Relaxed structures from a DFT study of an adlayer of SiH on Si-terminated TaSi2(10-12)

They can include metastable forms and reference structures, such as a clean host or a free molecule. Learned potentials proposed many of the starting structures, and made any amorphous part.

A slab (H18Si78Ta27), relaxed in rev-vdW-DF2 with the first 45 atoms held:
123
Lattice="14.3049 0 0 -4.6427 10.6756 0 0 0 25" pbc="T T F"
Si 10.787 1.638 6
Si 6.519 2.264 6.038
Si -0.298 5.197 6
Si 9.74 5.822 6.038
Si 2.923 8.755 6
Si -1.344 9.381 6.038
Si 13.721 0.529 6.488
Si 2.636 4.087 6.488
Si 5.857 7.646 6.488
Ta 8.317 0.564 6.88
Si 4.068 1.101 6.86
Ta 11.538 4.123 6.88
Si 7.289 4.66 6.86
Ta 0.454 7.681 6.88
Si 10.509 8.218 6.86
Ta 0.257 3.004 7.31
Ta 3.478 6.563 7.31
Ta 6.698 10.121 7.31
Ta 1.67 0.107 7.74
Ta 4.891 3.665 7.74
Ta 8.112 7.224 7.74
Si 9.069 3.049 7.759
Si -2.015 6.607 7.759
Si 1.205 10.166 7.759
Si 12.182 1.921 8.132
Si 1.098 5.48 8.132
Si 4.319 9.038 8.132
Si 6.761 2.045 8.581
Si 2.493 2.671 8.62
Si 9.981 5.604 8.581
Si 5.714 6.229 8.62
Si -1.103 9.162 8.581
Si 8.935 9.788 8.62
Si 9.695 0.936 9.069
Si -1.389 4.494 9.069
Si 1.831 8.053 9.069
Si 0.042 1.508 9.442
Si 3.263 5.067 9.442
Si 6.483 8.625 9.442
Ta 4.291 0.971 9.461
Ta 7.512 4.53 9.461
Ta 10.733 8.088 9.461
Ta 10.536 3.411 9.891
Ta -0.548 6.97 9.891
Ta 2.672 10.528 9.891
Ta 11.938 0.52 10.29
Si 5.052 3.469 10.306
Si 8.267 7.032 10.331
Ta 4.079 7.635 10.322
Si -2.846 10.567 10.295
Ta 0.862 4.076 10.395
Si 8.182 2.287 10.724
Si 11.399 5.864 10.711
Si 0.308 9.413 10.694
Si 2.765 2.48 11.119
Si 12.776 3.097 11.162
Si 5.922 5.976 11.219
Si 1.68 6.615 11.157
Si 9.191 9.571 11.174
Si 4.913 10.164 11.185
Si 5.786 1.307 11.542
Si -2.174 8.451 11.602
Si 8.905 4.937 11.663
Ta 0.301 1.415 12.032
Ta 3.493 4.966 12.018
Si 10.442 1.901 12.108
Si -0.781 5.569 12.116
Si 2.502 9.006 12.13
Ta 6.749 8.569 12.211
Ta 3.261 0.254 12.362
Ta 6.569 3.706 12.434
Ta 9.741 7.388 12.505
Si 12.311 0.4 12.83
Ta 11.141 4.45 12.885
Si 4.264 7.285 12.886
Ta 0.052 8.14 12.935
Ta 7.971 0.899 13.084
Si 4.236 2.604 13.187
Si 0.755 3.797 13.159
Si 7.386 6.236 13.167
Si -3.71 9.857 13.386
Si 8.924 3.243 13.494
Si 0.851 10.598 13.608
Si 2.104 6.627 13.661
Si 12.79 2.665 13.783
Si -2.232 7.006 13.752
Si 5.63 10.516 13.889
Si 2.066 1.706 14.084
Si 2.854 4.08 14.337
Si 8.262 8.568 14.424
Si -1.62 9.443 14.523
Si 6.119 2.136 14.562
Si 5.385 8.266 14.613
Si 3.314 9.517 14.73
Si 7.106 4.717 14.855
Si 10.132 6.948 15.114
Si -2.039 5.139 15.201
Si 9.503 4.702 15.295
Si 0.266 4.797 15.401
Si 1.143 8.667 15.379
Si 9.432 10.357 15.449
H 1.745 1.498 15.544
H 7.919 7.612 15.579
Si 8.586 1.22 15.697
H 3.158 4.259 15.79
Si 12.84 1.618 15.895
H 5.664 7.514 15.869
H 5.863 2.28 16.029
Si 1.752 6.512 15.989
H -1.571 9.742 15.991
Si 10.794 0.555 16.105
H 6.326 5.03 16.101
H 3.608 10.336 16.225
H 0.529 3.695 16.391
H 10.236 7.79 16.353
H 9.792 3.875 16.513
H 0.745 9.57 16.522
H 11.837 4.966 16.636
H -4.224 9.918 16.733
H 7.868 1.828 16.872
H 2.754 6.144 17.058
H 13.278 2.299 17.157
H 6.162 10.198 17.203

A slab (H18Si78Ta27), relaxed in rev-vdW-DF2 with the first 45 atoms held:
123
Lattice="14.3049 0 0 -4.6427 10.6756 0 0 0 25" pbc="T T F"
Si 10.787 1.638 6
Si 6.519 2.264 6.038
Si -0.298 5.197 6
Si 9.74 5.822 6.038
Si 2.923 8.755 6
Si -1.344 9.381 6.038
Si 13.721 0.529 6.488
Si 2.636 4.087 6.488
Si 5.857 7.646 6.488
Ta 8.317 0.564 6.88
Si 4.068 1.101 6.86
Ta 11.538 4.123 6.88
Si 7.289 4.66 6.86
Ta 0.454 7.681 6.88
Si 10.509 8.218 6.86
Ta 0.257 3.004 7.31
Ta 3.478 6.563 7.31
Ta 6.698 10.121 7.31
Ta 1.67 0.107 7.74
Ta 4.891 3.665 7.74
Ta 8.112 7.224 7.74
Si 9.069 3.049 7.759
Si -2.015 6.607 7.759
Si 1.205 10.166 7.759
Si 12.182 1.921 8.132
Si 1.098 5.48 8.132
Si 4.319 9.038 8.132
Si 6.761 2.045 8.581
Si 2.493 2.671 8.62
Si 9.981 5.604 8.581
Si 5.714 6.229 8.62
Si -1.103 9.162 8.581
Si 8.935 9.788 8.62
Si 9.695 0.936 9.069
Si -1.389 4.494 9.069
Si 1.831 8.053 9.069
Si 0.042 1.508 9.442
Si 3.263 5.067 9.442
Si 6.483 8.625 9.442
Ta 4.291 0.971 9.461
Ta 7.512 4.53 9.461
Ta 10.733 8.088 9.461
Ta 10.536 3.411 9.891
Ta -0.548 6.97 9.891
Ta 2.672 10.528 9.891
Ta 11.931 0.499 10.27
Si 5.079 3.465 10.331
Ta 4.082 7.626 10.267
Si -2.82 10.553 10.29
Ta 0.858 4.085 10.376
Si 8.297 7.018 10.356
Si 8.159 2.282 10.733
Si 11.416 5.855 10.707
Si 0.292 9.415 10.706
Si 2.805 2.479 11.094
Si 12.768 3.029 11.184
Si 5.953 5.999 11.176
Si 1.675 6.663 11.19
Si 9.159 9.552 11.167
Si 4.887 10.14 11.213
Si 5.709 1.309 11.644
Si 8.916 4.845 11.608
Si -2.135 8.395 11.617
Ta 3.518 4.994 12.009
Ta 0.341 1.438 12.123
Si 10.292 1.92 12.097
Si -0.721 5.486 12.082
Si 2.426 9.091 12.14
Ta 6.716 8.521 12.199
Ta 3.264 0.244 12.334
Ta 6.519 3.777 12.571
Ta 9.783 7.358 12.6
Si 12.025 0.412 12.794
Si 4.046 7.489 12.809
Ta 11.113 4.392 12.874
Si 1.38 3.84 12.992
Ta 0.026 8.07 12.953
Ta 7.907 0.907 13.053
Si 7.488 6.258 13.226
Si -3.622 9.85 13.162
Si 4.095 2.702 13.277
Si 0.918 10.467 13.714
Si -0.973 3.18 13.755
Si 8.958 3.244 13.832
Si 1.904 6.231 13.832
Si -2.091 6.577 13.796
Si 5.427 10.175 13.969
Si 2.143 1.783 14.108
Si 4.768 5.197 14.234
Si 8.301 8.902 14.256
Si 13.703 0.519 14.444
Si 5.702 7.452 14.472
Si 5.991 1.997 14.574
Si 9.642 5.628 14.59
Si -1.537 9.589 14.581
Si 7.337 4.613 14.899
Si -3.479 8.212 14.931
Si 3.341 9.718 15.001
Si 0.468 4.644 15.142
Si 11.446 3.038 15.155
Si 8.632 1.633 15.587
H 1.849 1.663 15.568
H 4.369 4.579 15.56
Si 2.588 7.566 15.648
H 7.981 8.415 15.648
Si 10.816 0.865 15.763
Si 0.34 8.112 15.767
H -0.33 0.869 15.873
Si -1.062 6.272 15.904
H 5.852 7.849 15.905
H -1.476 10.35 15.872
H 5.868 2.296 16.037
H 9.882 5.902 16.052
H 1.154 3.866 16.23
H 6.96 4.897 16.319
H 10.227 8.453 16.285
H 3.498 10.326 16.412
H 11.629 3.764 16.46
H 7.94 2.08 16.841
H 0.178 9.159 16.832
H 3.385 7.21 16.883
H 11.329 0.469 17.119
H -1.788 5.76 17.119

A slab (H18Si78Ta27), relaxed in rev-vdW-DF2 with the first 45 atoms held:
123
Lattice="14.3049 0 0 -4.6427 10.6756 0 0 0 25" pbc="T T F"
Si 10.787 1.638 6
Si 6.519 2.264 6.038
Si -0.298 5.197 6
Si 9.74 5.822 6.038
Si 2.923 8.755 6
Si -1.344 9.381 6.038
Si 13.721 0.529 6.488
Si 2.636 4.087 6.488
Si 5.857 7.646 6.488
Ta 8.317 0.564 6.88
Si 4.068 1.101 6.86
Ta 11.538 4.123 6.88
Si 7.289 4.66 6.86
Ta 0.454 7.681 6.88
Si 10.509 8.218 6.86
Ta 0.257 3.004 7.31
Ta 3.478 6.563 7.31
Ta 6.698 10.121 7.31
Ta 1.67 0.107 7.74
Ta 4.891 3.665 7.74
Ta 8.112 7.224 7.74
Si 9.069 3.049 7.759
Si -2.015 6.607 7.759
Si 1.205 10.166 7.759
Si 12.182 1.921 8.132
Si 1.098 5.48 8.132
Si 4.319 9.038 8.132
Si 6.761 2.045 8.581
Si 2.493 2.671 8.62
Si 9.981 5.604 8.581
Si 5.714 6.229 8.62
Si -1.103 9.162 8.581
Si 8.935 9.788 8.62
Si 9.695 0.936 9.069
Si -1.389 4.494 9.069
Si 1.831 8.053 9.069
Si 0.042 1.508 9.442
Si 3.263 5.067 9.442
Si 6.483 8.625 9.442
Ta 4.291 0.971 9.461
Ta 7.512 4.53 9.461
Ta 10.733 8.088 9.461
Ta 10.536 3.411 9.891
Ta -0.548 6.97 9.891
Ta 2.672 10.528 9.891
Ta 11.94 0.515 10.346
Si 5.07 3.464 10.342
Si 8.29 7.012 10.335
Ta 4.085 7.621 10.264
Si -2.824 10.562 10.284
Ta 0.86 4.094 10.392
Si 8.177 2.278 10.743
Si 11.401 5.869 10.721
Si 0.303 9.421 10.698
Si 2.796 2.482 11.099
Si 9.184 9.575 11.142
Si 12.766 3.111 11.21
Si 5.949 5.986 11.162
Si 1.681 6.661 11.171
Si 4.902 10.166 11.223
Si 5.724 1.32 11.641
Si 8.938 4.835 11.611
Si -2.161 8.434 11.636
Ta 0.316 1.465 11.974
Ta 3.512 4.97 12.026
Si 10.357 1.857 12.126
Si -0.746 5.502 12.101
Ta 6.711 8.477 12.12
Si 2.439 9.077 12.121
Ta 3.29 0.255 12.308
Ta 9.771 7.367 12.546
Ta 6.531 3.766 12.576
Si 4.032 7.467 12.802
Ta 11.118 4.42 12.93
Ta 0.029 8.104 12.938
Si 12.307 0.441 12.98
Si 1.292 3.91 13.031
Ta 7.949 0.863 13.087
Si 7.48 6.271 13.188
Si -3.686 9.999 13.168
Si 4.012 2.657 13.336
Si 8.954 3.211 13.704
Si 1.939 6.321 13.75
Si 0.923 10.474 13.681
Si -2.105 6.683 13.76
Si 13.057 2.713 13.864
Si 5.485 10.148 13.898
Si 1.919 1.711 14.034
Si 8.362 9.096 14.064
Si 4.809 5.194 14.222
Si 5.722 7.486 14.448
Si 5.963 1.995 14.575
Si 9.563 5.745 14.609
Si -1.526 9.619 14.557
Si 7.38 4.653 14.889
Si -3.559 8.37 14.873
Si 3.359 9.705 15.033
Si 0.144 4.355 15.068
Si 10.868 3.472 15.447
H 1.577 1.542 15.482
Si 8.988 1.653 15.537
H 7.939 8.944 15.503
H 4.407 4.631 15.568
Si 2.544 7.556 15.66
Si -1.105 6.198 15.829
Si 0.291 8.063 15.78
H -1.443 10.412 15.829
H 5.966 7.827 15.885
Si 10.843 0.249 16.032
Si 12.501 1.883 16.018
H 6.011 2.277 16.047
H 9.726 6.304 15.993
H 1.015 3.815 16.172
H 10.182 8.556 16.245
H 6.942 4.876 16.303
H 3.487 10.248 16.456
H 10.22 4.199 16.603
H 8.171 2.113 16.707
H 3.341 7.162 16.884
H 0.083 9.083 16.866
H -1.928 5.731 17.005
H -0.811 1.974 17.142
H 6.029 10.031 17.235

A slab (H21Si81Ta27), relaxed in rev-vdW-DF2 with the first 45 atoms held:
129
Lattice="14.3049 0 0 -4.6427 10.6756 0 0 0 25" pbc="T T F"
Si 10.787 1.638 6
Si 6.519 2.264 6.038
Si -0.298 5.197 6
Si 9.74 5.822 6.038
Si 2.923 8.755 6
Si -1.344 9.381 6.038
Si 13.721 0.529 6.488
Si 2.636 4.087 6.488
Si 5.857 7.646 6.488
Ta 8.317 0.564 6.88
Si 4.068 1.101 6.86
Ta 11.538 4.123 6.88
Si 7.289 4.66 6.86
Ta 0.454 7.681 6.88
Si 10.509 8.218 6.86
Ta 0.257 3.004 7.31
Ta 3.478 6.563 7.31
Ta 6.698 10.121 7.31
Ta 1.67 0.107 7.74
Ta 4.891 3.665 7.74
Ta 8.112 7.224 7.74
Si 9.069 3.049 7.759
Si -2.015 6.607 7.759
Si 1.205 10.166 7.759
Si 12.182 1.921 8.132
Si 1.098 5.48 8.132
Si 4.319 9.038 8.132
Si 6.761 2.045 8.581
Si 2.493 2.671 8.62
Si 9.981 5.604 8.581
Si 5.714 6.229 8.62
Si -1.103 9.162 8.581
Si 8.935 9.788 8.62
Si 9.695 0.936 9.069
Si -1.389 4.494 9.069
Si 1.831 8.053 9.069
Si 0.042 1.508 9.442
Si 3.263 5.067 9.442
Si 6.483 8.625 9.442
Ta 4.291 0.971 9.461
Ta 7.512 4.53 9.461
Ta 10.733 8.088 9.461
Ta 10.536 3.411 9.891
Ta -0.548 6.97 9.891
Ta 2.672 10.528 9.891
Ta 11.94 0.508 10.306
Si 5.062 3.463 10.329
Si 8.291 7.016 10.32
Ta 4.077 7.623 10.337
Si -2.803 10.58 10.343
Ta 0.848 4.077 10.391
Si 8.177 2.292 10.696
Si 11.382 5.857 10.719
Si 0.301 9.41 10.716
Si 2.727 2.438 11.132
Si 5.973 6.006 11.143
Si 9.221 9.57 11.113
Si 12.752 3.094 11.163
Si 1.661 6.59 11.175
Si 4.902 10.154 11.151
Si 5.736 1.288 11.613
Si 8.949 4.873 11.632
Si -2.157 8.457 11.597
Ta 0.257 1.399 11.991
Si 2.475 9.029 12.024
Si 10.39 1.881 12.105
Ta 3.535 4.994 12.061
Si -0.831 5.599 12.146
Ta 6.756 8.553 12.095
Ta 6.538 3.808 12.546
Ta 9.715 7.415 12.483
Ta 3.335 0.23 12.605
Si 12.251 0.355 12.865
Ta 11.145 4.394 12.902
Si 4.142 7.525 12.942
Ta 0.018 8.048 12.971
Ta 7.908 0.881 13.054
Si 0.619 3.79 13.119
Si 4.193 2.652 13.152
Si 7.528 6.257 13.161
Si -3.797 9.879 13.384
Si 8.932 3.189 13.638
Si 1.153 10.236 13.61
Si 2.108 6.686 13.745
Si -2.349 6.971 13.732
Si 12.759 2.593 13.806
Si 5.474 10.326 13.751
Si 1.806 1.729 14.032
Si 5.054 5.363 14.11
Si 8.297 8.876 14.159
Si 2.668 4.003 14.299
Si 5.92 7.596 14.462
Si -1.794 9.206 14.544
Si 6.142 2.244 14.598
Si 7.461 4.728 14.876
Si 4.227 0.846 15.138
Si -1.977 5.286 15.235
Si 9.888 4.623 15.295
Si 9.466 6.961 15.326
Si 0.228 4.635 15.42
Si 2.929 10.187 15.401
H 1.337 1.499 15.451
H 4.66 4.97 15.511
Si 9.445 10.37 15.542
H 3.663 8.898 15.631
Si 8.77 1.495 15.674
H 2.812 4.019 15.783
Si 0.207 8.035 15.824
Si 12.708 1.523 15.913
H 5.749 7.932 15.908
Si 10.73 0.294 15.975
H 6.319 2.795 15.987
Si 1.746 6.329 16.013
H -2.029 9.526 15.994
H 3.465 1.714 16.102
H 10.476 7.715 16.147
H 6.883 4.989 16.231
H 8.237 7.021 16.217
H 0.42 3.497 16.38
Si 0.899 10.134 16.533
H 10.007 3.825 16.561
H 11.834 5.437 16.654
H -0.971 7.586 16.665
H 8.218 2.29 16.816
H 9.964 9.788 16.825
H 2.721 5.991 17.115
H 13.018 2.234 17.2
H 6.004 10.061 17.173
H 0.863 10.588 17.968

A slab (H21Si81Ta27), relaxed in rev-vdW-DF2 with the first 45 atoms held:
129
Lattice="14.3049 0 0 -4.6427 10.6756 0 0 0 25" pbc="T T F"
Si 10.787 1.638 6
Si 6.519 2.264 6.038
Si -0.298 5.197 6
Si 9.74 5.822 6.038
Si 2.923 8.755 6
Si -1.344 9.381 6.038
Si 13.721 0.529 6.488
Si 2.636 4.087 6.488
Si 5.857 7.646 6.488
Ta 8.317 0.564 6.88
Si 4.068 1.101 6.86
Ta 11.538 4.123 6.88
Si 7.289 4.66 6.86
Ta 0.454 7.681 6.88
Si 10.509 8.218 6.86
Ta 0.257 3.004 7.31
Ta 3.478 6.563 7.31
Ta 6.698 10.121 7.31
Ta 1.67 0.107 7.74
Ta 4.891 3.665 7.74
Ta 8.112 7.224 7.74
Si 9.069 3.049 7.759
Si -2.015 6.607 7.759
Si 1.205 10.166 7.759
Si 12.182 1.921 8.132
Si 1.098 5.48 8.132
Si 4.319 9.038 8.132
Si 6.761 2.045 8.581
Si 2.493 2.671 8.62
Si 9.981 5.604 8.581
Si 5.714 6.229 8.62
Si -1.103 9.162 8.581
Si 8.935 9.788 8.62
Si 9.695 0.936 9.069
Si -1.389 4.494 9.069
Si 1.831 8.053 9.069
Si 0.042 1.508 9.442
Si 3.263 5.067 9.442
Si 6.483 8.625 9.442
Ta 4.291 0.971 9.461
Ta 7.512 4.53 9.461
Ta 10.733 8.088 9.461
Ta 10.536 3.411 9.891
Ta -0.548 6.97 9.891
Ta 2.672 10.528 9.891
Ta 11.931 0.519 10.311
Si 5.067 3.467 10.334
Si 8.282 7.009 10.31
Ta 4.068 7.616 10.258
Si -2.813 10.578 10.342
Ta 0.852 4.07 10.388
Si 8.176 2.287 10.738
Si 11.411 5.861 10.675
Si 0.309 9.409 10.723
Si 2.741 2.453 11.141
Si 12.761 3.07 11.145
Si 5.94 6.004 11.142
Si 9.197 9.585 11.134
Si 1.676 6.572 11.159
Si 4.913 10.169 11.17
Si 5.753 1.301 11.614
Si 8.939 4.84 11.587
Si -2.127 8.437 11.601
Ta 0.258 1.383 11.996
Si 10.374 1.88 12.144
Ta 3.583 5.017 12.117
Si 2.525 9.031 12.053
Si -0.81 5.609 12.165
Ta 6.699 8.53 12.254
Ta 9.789 7.362 12.372
Ta 3.328 0.233 12.582
Ta 6.564 3.808 12.558
Ta 11.127 4.443 12.833
Si 4.256 7.535 12.775
Si 12.229 0.351 12.877
Ta 0.063 8.039 12.994
Ta 7.928 0.888 13.142
Si 0.626 3.777 13.093
Si 7.522 6.275 13.06
Si 4.209 2.662 13.175
Si -3.79 9.827 13.355
Si 1.087 10.304 13.534
Si 2.169 6.715 13.728
Si 12.741 2.631 13.827
Si 9.027 3.284 13.798
Si -2.299 6.926 13.796
Si 5.496 10.296 13.91
Si 1.812 1.723 14.029
Si 5.108 5.367 14.233
Si 2.649 4.01 14.308
Si 8.43 8.534 14.296
Si 9.609 5.92 14.483
Si -1.796 9.197 14.525
Si 6.167 2.226 14.622
Si 5.782 7.669 14.707
Si 7.51 4.738 14.88
Si 4.225 0.859 15.14
Si 12.113 4.995 15.199
Si 0.093 4.607 15.329
H 1.35 1.54 15.447
H 8.222 7.558 15.436
Si 2.956 10.202 15.442
Si 3.582 7.975 15.489
Si 9.463 10.27 15.454
Si 8.929 1.81 15.618
H 4.773 4.771 15.583
H 2.792 4.043 15.79
Si 0.183 8.068 15.83
Si 12.855 1.498 15.9
H 9.912 6.271 15.91
Si 10.799 0.468 16.043
H 6.293 2.848 15.988
Si 1.614 6.271 16.023
H -2.023 9.489 15.978
H 3.44 1.729 16.084
H 6.392 7.722 16.09
H 0.442 3.525 16.313
H 7.103 5.022 16.288
Si 0.892 10.159 16.54
H 11.549 4.801 16.581
H -1.007 7.564 16.624
H 3.904 10.444 16.624
H 10.045 9.652 16.698
H 8.18 2.25 16.84
H 3.778 7.644 16.959
H 13.262 2.15 17.19
H 2.36 5.715 17.212
H 6.016 10.354 17.315
H 0.809 10.599 17.978

A slab (H21Si81Ta27), relaxed in rev-vdW-DF2 with the first 45 atoms held:
129
Lattice="14.3049 0 0 -4.6427 10.6756 0 0 0 25" pbc="T T F"
Si 10.787 1.638 6
Si 6.519 2.264 6.038
Si -0.298 5.197 6
Si 9.74 5.822 6.038
Si 2.923 8.755 6
Si -1.344 9.381 6.038
Si 13.721 0.529 6.488
Si 2.636 4.087 6.488
Si 5.857 7.646 6.488
Ta 8.317 0.564 6.88
Si 4.068 1.101 6.86
Ta 11.538 4.123 6.88
Si 7.289 4.66 6.86
Ta 0.454 7.681 6.88
Si 10.509 8.218 6.86
Ta 0.257 3.004 7.31
Ta 3.478 6.563 7.31
Ta 6.698 10.121 7.31
Ta 1.67 0.107 7.74
Ta 4.891 3.665 7.74
Ta 8.112 7.224 7.74
Si 9.069 3.049 7.759
Si -2.015 6.607 7.759
Si 1.205 10.166 7.759
Si 12.182 1.921 8.132
Si 1.098 5.48 8.132
Si 4.319 9.038 8.132
Si 6.761 2.045 8.581
Si 2.493 2.671 8.62
Si 9.981 5.604 8.581
Si 5.714 6.229 8.62
Si -1.103 9.162 8.581
Si 8.935 9.788 8.62
Si 9.695 0.936 9.069
Si -1.389 4.494 9.069
Si 1.831 8.053 9.069
Si 0.042 1.508 9.442
Si 3.263 5.067 9.442
Si 6.483 8.625 9.442
Ta 4.291 0.971 9.461
Ta 7.512 4.53 9.461
Ta 10.733 8.088 9.461
Ta 10.536 3.411 9.891
Ta -0.548 6.97 9.891
Ta 2.672 10.528 9.891
Ta 0.848 4.047 10.231
Si 8.266 7.005 10.343
Ta 4.073 7.629 10.29
Si -2.791 10.594 10.317
Ta 11.946 0.49 10.377
Si 5.093 3.454 10.359
Si 8.15 2.308 10.736
Si 11.383 5.84 10.697
Si 0.336 9.431 10.689
Si 1.697 6.603 11.145
Si 4.884 10.172 11.13
Si 2.752 2.463 11.165
Si 12.773 2.988 11.193
Si 5.933 5.979 11.198
Si 9.184 9.582 11.164
Si 5.719 1.266 11.633
Si -2.14 8.45 11.565
Si 8.944 4.864 11.691
Ta 6.674 8.495 11.977
Ta 0.405 1.46 12.098
Si 10.303 1.957 12.071
Si -0.755 5.483 12.052
Si 2.537 8.959 12.113
Ta 3.432 4.969 12.19
Ta 3.34 0.229 12.519
Ta 6.573 3.791 12.539
Ta 9.739 7.366 12.542
Si 0.983 3.99 12.715
Si 4.418 7.344 12.839
Ta 0.079 7.965 12.838
Ta 7.932 0.847 12.906
Ta 11.193 4.459 13.008
Si 11.605 0.13 13.145
Si 4.274 2.783 13.171
Si -3.646 9.87 13.185
Si 7.314 6.316 13.366
Si -2.137 6.875 13.625
Si -1.006 3.028 13.835
Si 4.844 9.561 13.805
Si 1.143 10.182 13.848
Si 8.96 3.111 13.854
Si 2.315 6.83 13.916
Si 8.136 8.762 14.019
Si 1.843 1.84 14.25
Si 13.592 0.59 14.302
Si 6.337 2.054 14.477
Si -1.419 9.219 14.533
Si 2.561 4.165 14.59
Si 9.537 5.744 14.61
Si 4.176 1.081 14.846
Si 10.645 8.26 14.871
Si 11.217 2.783 15.028
Si 0.028 6.645 15.049
Si 6.032 4.596 15.096
Si -2.037 5.279 15.328
Si 10.647 0.568 15.396
Si 0.238 4.274 15.484
H 7.868 8.83 15.493
Si 8.324 0.707 15.628
H 1.538 1.208 15.593
Si 6.565 6.765 15.614
H 13.719 0.586 15.784
Si 8.224 4.175 15.813
H 10.142 6.42 15.854
Si 5.014 8.426 15.94
H 6.345 2.157 15.976
H 5.024 3.926 15.995
H 3.109 4.347 15.985
H -1.144 9.487 15.993
Si 2.866 7.613 16.09
Si 1.971 9.781 16.104
H 10.18 8.661 16.232
H 3.87 1.264 16.295
H 0.097 7.217 16.44
H 11.579 0.173 16.512
H 11.352 3.276 16.456
H 8.287 1.802 16.681
H -2.36 5.513 16.77
H 7.541 6.788 16.767
H 0.31 4.049 16.978
H 8.774 4.112 17.214
H 5.398 9.118 17.221
H 2.558 6.767 17.293
H 1.097 10.081 17.295

A slab (H22Si82Ta27), relaxed in rev-vdW-DF2 with the first 45 atoms held:
131
Lattice="14.3049 0 0 -4.6427 10.6756 0 0 0 25" pbc="T T F"
Si 10.787 1.638 6
Si 6.519 2.264 6.038
Si -0.298 5.197 6
Si 9.74 5.822 6.038
Si 2.923 8.755 6
Si -1.344 9.381 6.038
Si 13.721 0.529 6.488
Si 2.636 4.087 6.488
Si 5.857 7.646 6.488
Ta 8.317 0.564 6.88
Si 4.068 1.101 6.86
Ta 11.538 4.123 6.88
Si 7.289 4.66 6.86
Ta 0.454 7.681 6.88
Si 10.509 8.218 6.86
Ta 0.257 3.004 7.31
Ta 3.478 6.563 7.31
Ta 6.698 10.121 7.31
Ta 1.67 0.107 7.74
Ta 4.891 3.665 7.74
Ta 8.112 7.224 7.74
Si 9.069 3.049 7.759
Si -2.015 6.607 7.759
Si 1.205 10.166 7.759
Si 12.182 1.921 8.132
Si 1.098 5.48 8.132
Si 4.319 9.038 8.132
Si 6.761 2.045 8.581
Si 2.493 2.671 8.62
Si 9.981 5.604 8.581
Si 5.714 6.229 8.62
Si -1.103 9.162 8.581
Si 8.935 9.788 8.62
Si 9.695 0.936 9.069
Si -1.389 4.494 9.069
Si 1.831 8.053 9.069
Si 0.042 1.508 9.442
Si 3.263 5.067 9.442
Si 6.483 8.625 9.442
Ta 4.291 0.971 9.461
Ta 7.512 4.53 9.461
Ta 10.733 8.088 9.461
Ta 10.536 3.411 9.891
Ta -0.548 6.97 9.891
Ta 2.672 10.528 9.891
Ta 11.936 0.507 10.319
Si 5.065 3.474 10.326
Si 8.305 7.026 10.345
Ta 4.067 7.617 10.255
Si -2.81 10.581 10.338
Ta 0.857 4.061 10.378
Si 8.174 2.28 10.732
Si 11.4 5.87 10.677
Si 0.304 9.403 10.713
Si 2.749 2.46 11.135
Si 12.753 3.058 11.124
Si 5.955 6.025 11.15
Si 1.682 6.58 11.159
Si 9.202 9.572 11.157
Si 4.92 10.143 11.164
Si 5.754 1.296 11.612
Si 8.922 4.845 11.585
Si -2.156 8.432 11.641
Ta 0.262 1.421 11.967
Si -0.754 5.512 12.037
Si 10.366 1.858 12.126
Ta 3.577 5.033 12.122
Si 2.521 9.032 12.055
Ta 6.74 8.528 12.32
Ta 6.551 3.807 12.527
Ta 9.821 7.355 12.546
Ta 3.32 0.247 12.578
Ta 11.131 4.408 12.809
Si 4.262 7.543 12.764
Si 12.229 0.364 12.881
Ta 0.048 8.033 12.976
Ta 7.922 0.877 13.142
Si 0.661 3.776 13.098
Si 7.523 6.263 13.128
Si 4.214 2.673 13.165
Si -3.769 9.963 13.324
Si 1.07 10.295 13.542
Si -2.075 6.664 13.702
Si 12.747 2.615 13.787
Si 8.996 3.243 13.754
Si 2.163 6.743 13.781
Si 5.489 10.297 13.918
Si 1.837 1.741 14.023
Si 5.068 5.376 14.228
Si 2.671 4.024 14.316
Si 9.573 5.615 14.454
Si 8.326 8.586 14.472
Si 6.182 2.244 14.605
Si -1.72 9.328 14.594
Si 5.737 7.649 14.727
Si 7.409 4.656 14.869
Si 10.772 7.907 14.988
Si 4.287 0.917 15.171
Si 12.088 4.782 15.18
Si 0.077 4.518 15.341
H 1.348 1.522 15.428
Si 9.443 10.416 15.442
Si 3.544 7.981 15.466
Si 2.967 10.216 15.459
Si 8.901 1.812 15.624
H 4.792 4.728 15.572
H 8.165 7.546 15.566
H 2.771 4.071 15.803
Si 0.155 8.095 15.827
Si 12.782 1.583 15.904
H 9.689 5.809 15.935
Si 10.771 0.484 16.049
H 6.326 2.898 15.959
Si 1.507 6.237 16.02
H -1.768 10.011 15.957
H 3.421 1.742 16.079
H 6.314 7.686 16.124
H 0.479 3.431 16.296
H 7.121 5.005 16.289
H 10.497 7.762 16.446
H 11.503 4.634 16.559
H -1.076 7.681 16.622
Si 0.923 10.175 16.562
H 3.926 10.416 16.638
H -4.155 10.027 16.714
H 8.16 2.272 16.845
H 3.682 7.62 16.934
H 13.166 2.241 17.197
H 2.265 5.738 17.226
H 6.016 10.399 17.342
H 0.813 10.545 18.019
